Relaxed surfaces of Sc6Cu2O (C2/m)

Miller indices refer to the conventional cell with roughly a = 11.2 Å, b = 3.3 Å, c = 9.0 Å, beta = 90.5°. A slab's termination, or an adsorbate's site, needn't be the most stable one. Unless it was free, the lattice is the bulk crystal's, which may come from another functional.

A (001) slab with Sc2 beyond the crystal's formula (8 Cu, 4 O and 26 Sc atoms, net moment 6.4 μB), relaxed in r2SCAN:
38
Lattice="3.3189 0 0 0 11.3387 0 0 0 33.558" pbc="T T F"
Sc 0 6.896 7.639
Sc 1.659 9.473 8.591
Sc 0 3.87 8.725
Sc 0 0.607 10.202
Sc 1.659 6.265 10.228
Cu 0 8.438 10.294
Cu 1.659 2.766 10.387
Sc 1.659 9.896 11.901
Sc 0 4.237 11.951
O 0 0.001 12.36
O 1.659 5.684 12.406
Sc 1.659 1.455 12.861
Sc 0 7.141 12.901
Cu 0 2.854 14.538
Cu 1.659 8.548 14.535
Sc 0 10.704 14.532
Sc 1.659 5.025 14.564
Sc 1.659 1.583 16.227
Sc 0 7.262 16.22
Sc 0 4.201 17.338
Sc 1.659 9.881 17.331
Sc 0 0.76 19.026
Cu 1.659 2.915 19.023
Sc 1.659 6.439 18.994
Cu 0 8.609 19.02
Sc 0 4.323 20.657
Sc 1.659 10.009 20.697
O 0 0.124 21.198
O 1.659 5.78 21.152
Sc 0 7.226 21.607
Sc 1.659 1.568 21.657
Cu 1.659 8.698 23.171
Cu 0 3.026 23.264
Sc 1.659 5.199 23.33
Sc 0 10.857 23.356
Sc 0 7.593 24.833
Sc 1.659 1.99 24.967
Sc 0 4.568 25.919

A (001) slab (4 Cu, 2 O and 12 Sc atoms, net moment 2.3 μB), relaxed in r2SCAN:
18
Lattice="3.3189 0 0 -1.6594 5.6693 0 0 0 31.3158" pbc="T T F"
Sc 0 3.781 7.667
Sc 0 0.533 9.065
Cu 1.659 2.703 9.29
Sc 0 4.225 10.822
O 1.659 5.659 11.259
Sc 1.659 1.435 11.75
Cu 0 2.851 13.409
Sc 1.659 5.023 13.434
Sc 1.659 1.586 15.095
Sc 0 4.208 16.221
Sc 0 0.771 17.882
Cu 1.659 2.943 17.907
Sc 0 4.359 19.566
O 0 0.135 20.056
Sc 1.659 1.569 20.494
Cu 0 3.092 22.026
Sc 1.659 5.261 22.251
Sc 1.659 2.013 23.649

A (001) slab with Sc4 beyond the crystal's formula (4 Cu, 2 O and 16 Sc atoms), relaxed in r2SCAN:
22
Lattice="5.9072 0 0 1.8646 6.3704 0 0 0 24.6559" pbc="T T F"
Sc 4.945 2.063 7.613
Sc 5.727 5.114 7.584
O 6.722 3.215 7.905
Sc 2.677 4.319 8.324
Sc 1.875 1.247 8.431
Cu 3.635 2.515 10.001
Cu 4.491 5.48 9.954
Sc 5.181 0.199 10.157
Sc 6.207 3.367 10.162
Sc 2.034 1.13 11.699
Sc 2.918 4.349 11.778
Sc 5.906 5.171 12.878
Sc 4.925 2.02 12.957
Sc 1.779 2.951 14.499
Sc 2.617 6.154 14.494
Cu 3.324 0.636 14.655
Cu 4.333 4.041 14.702
Sc 5.084 1.903 16.225
Sc 6.147 5.201 16.332
O 2.102 6.306 16.751
Sc 2.015 1.087 17.043
Sc 3.097 4.407 17.072

A (001) slab with Sc2 beyond the crystal's formula (2 Cu, 1 O and 8 Sc atoms, net moment 3.3 μB), relaxed in r2SCAN:
11
Lattice="3.3189 0 0 -1.6594 5.6693 0 0 0 24.7896" pbc="T T F"
Sc 1.659 1.4 7.634
Sc 0 3.987 8.618
Sc 0 0.631 10.226
Cu 1.659 2.79 10.261
Sc 0 4.213 11.914
O 0 0 12.395
Sc 1.659 1.456 12.876
Cu 0 2.879 14.529
Sc 1.659 5.039 14.564
Sc 1.659 1.682 16.171
Sc 0 4.27 17.156

A (001) slab with Sc2O beyond the crystal's formula (2 Cu, 2 O and 8 Sc atoms, net moment 2.4 μB), relaxed in r2SCAN:
12
Lattice="3.3189 0 0 -1.6594 5.6693 0 0 0 24.6559" pbc="T T F"
Sc 0 4.156 7.671
O 1.659 5.492 7.89
Sc 1.659 1.313 8.388
Cu 0 2.74 9.944
Sc 1.659 4.953 10.18
Sc 1.659 1.626 11.717
Sc 0 4.168 12.939
Sc 0 0.841 14.476
Cu 1.659 3.054 14.712
Sc 0 4.481 16.268
O 0 0.302 16.766
Sc 1.659 1.638 16.985

A (001) slab with Cu4Sc14 beyond the crystal's formula (8 Cu, 2 O and 26 Sc atoms, net moment 1.3 μB), relaxed in r2SCAN:
36
Lattice="3.3189 0 0 0 11.3387 0 0 0 33.4244" pbc="T T F"
Sc 0 4.612 7.497
Sc 1.659 2.067 8.44
Sc 0 7.607 8.592
Sc 0 10.823 9.985
Sc 1.659 5.194 10.084
Cu 0 3.005 10.204
Cu 1.659 8.686 10.266
Sc 1.659 1.579 11.819
Sc 0 7.258 11.888
Sc 1.659 9.924 12.815
Sc 0 4.216 12.866
Cu 0 8.623 14.539
Sc 0 0.794 14.569
Cu 1.659 2.933 14.555
Sc 1.659 6.454 14.582
Sc 0 4.328 16.208
Sc 1.659 10.004 16.191
O 0 0.125 16.712
O 1.659 5.794 16.712
Sc 1.659 1.585 17.234
Sc 0 7.26 17.216
Sc 1.659 5.134 18.842
Cu 0 2.965 18.886
Cu 1.659 8.655 18.87
Sc 0 10.794 18.856
Sc 1.659 1.664 20.609
Sc 0 7.372 20.558
Sc 0 4.33 21.536
Sc 1.659 10.009 21.606
Cu 1.659 2.902 23.159
Cu 0 8.583 23.22
Sc 1.659 6.394 23.34
Sc 0 0.765 23.439
Sc 0 3.981 24.832
Sc 1.659 9.521 24.984
Sc 0 6.976 25.928

A (001) slab with Cu2Sc12 beyond the crystal's formula (6 Cu, 2 O and 24 Sc atoms, net moment 0.8 μB), relaxed in r2SCAN:
32
Lattice="3.3189 0 0 0 11.3387 0 0 0 33.4244" pbc="T T F"
Sc 0 7.798 8.647
Sc 0 2.909 9.58
Sc 1.659 5.48 10.092
Sc 0 10.936 10.092
Cu 1.659 8.8 10.309
Sc 1.659 1.616 11.92
Sc 0 7.336 11.933
Sc 0 4.259 12.673
Sc 1.659 9.98 12.871
Cu 1.659 3.035 14.497
Cu 0 8.595 14.545
Sc 0 0.875 14.609
Sc 1.659 6.415 14.576
Sc 1.659 10.017 16.148
Sc 0 4.316 16.213
O 0 0.125 16.712
O 1.659 5.794 16.712
Sc 0 7.273 17.211
Sc 1.659 1.572 17.277
Sc 1.659 5.173 18.848
Sc 0 10.713 18.816
Cu 0 2.993 18.879
Cu 1.659 8.553 18.928
Sc 1.659 1.608 20.554
Sc 0 7.329 20.752
Sc 0 4.252 21.491
Sc 1.659 9.973 21.504
Cu 1.659 2.788 23.115
Sc 0 0.652 23.332
Sc 1.659 6.108 23.332
Sc 0 8.679 23.844
Sc 0 3.791 24.778

A (001) slab with Cu2Sc8 beyond the crystal's formula (4 Cu, 1 O and 14 Sc atoms, net moment 2.2 μB), relaxed in r2SCAN:
19
Lattice="3.3189 0 0 -1.6594 5.6693 0 0 0 33.4244" pbc="T T F"
Sc 0 4.129 7.553
Sc 1.659 1.536 8.423
Cu 0 2.822 10.049
Sc 1.659 5.007 10.128
Sc 1.659 1.572 11.796
Sc 0 4.202 12.887
Sc 0 0.777 14.562
Cu 1.659 2.927 14.574
Sc 0 4.337 16.216
O 0 0.125 16.712
Sc 1.659 1.582 17.208
Cu 0 2.992 18.85
Sc 1.659 5.142 18.863
Sc 1.659 1.717 20.537
Sc 0 4.347 21.628
Sc 0 0.911 23.296
Cu 1.659 3.097 23.375
Sc 0 4.383 25.001
Sc 1.659 1.79 25.872

A (001) slab with Sc14 beyond the crystal's formula (4 Cu, 2 O and 26 Sc atoms, net moment 4.3 μB), relaxed in r2SCAN:
32
Lattice="3.3189 0 0 0 11.3387 0 0 0 33.4244" pbc="T T F"
Sc 0 5.186 7.781
Sc 1.659 7.684 8.9
Sc 0 2.263 9.071
Sc 1.659 4.727 10.306
Sc 0 10.34 10.255
Sc 1.659 1.475 11.678
Sc 0 7.216 11.652
Sc 1.659 9.758 12.937
Sc 0 4.066 12.989
Sc 0 0.738 14.53
Sc 1.659 6.407 14.515
Cu 0 8.559 14.626
Cu 1.659 2.885 14.656
Sc 1.659 10.016 16.239
Sc 0 4.354 16.259
O 0 0.125 16.712
O 1.659 5.794 16.712
Sc 1.659 1.572 17.186
Sc 0 7.235 17.166
Cu 0 3.029 18.799
Cu 1.659 8.704 18.769
Sc 1.659 5.181 18.909
Sc 0 10.85 18.894
Sc 0 7.523 20.436
Sc 1.659 1.831 20.487
Sc 1.659 10.113 21.746
Sc 0 4.373 21.772
Sc 1.659 6.861 23.119
Sc 0 1.248 23.17
Sc 0 9.325 24.354
Sc 1.659 3.904 24.525
Sc 0 6.403 25.644
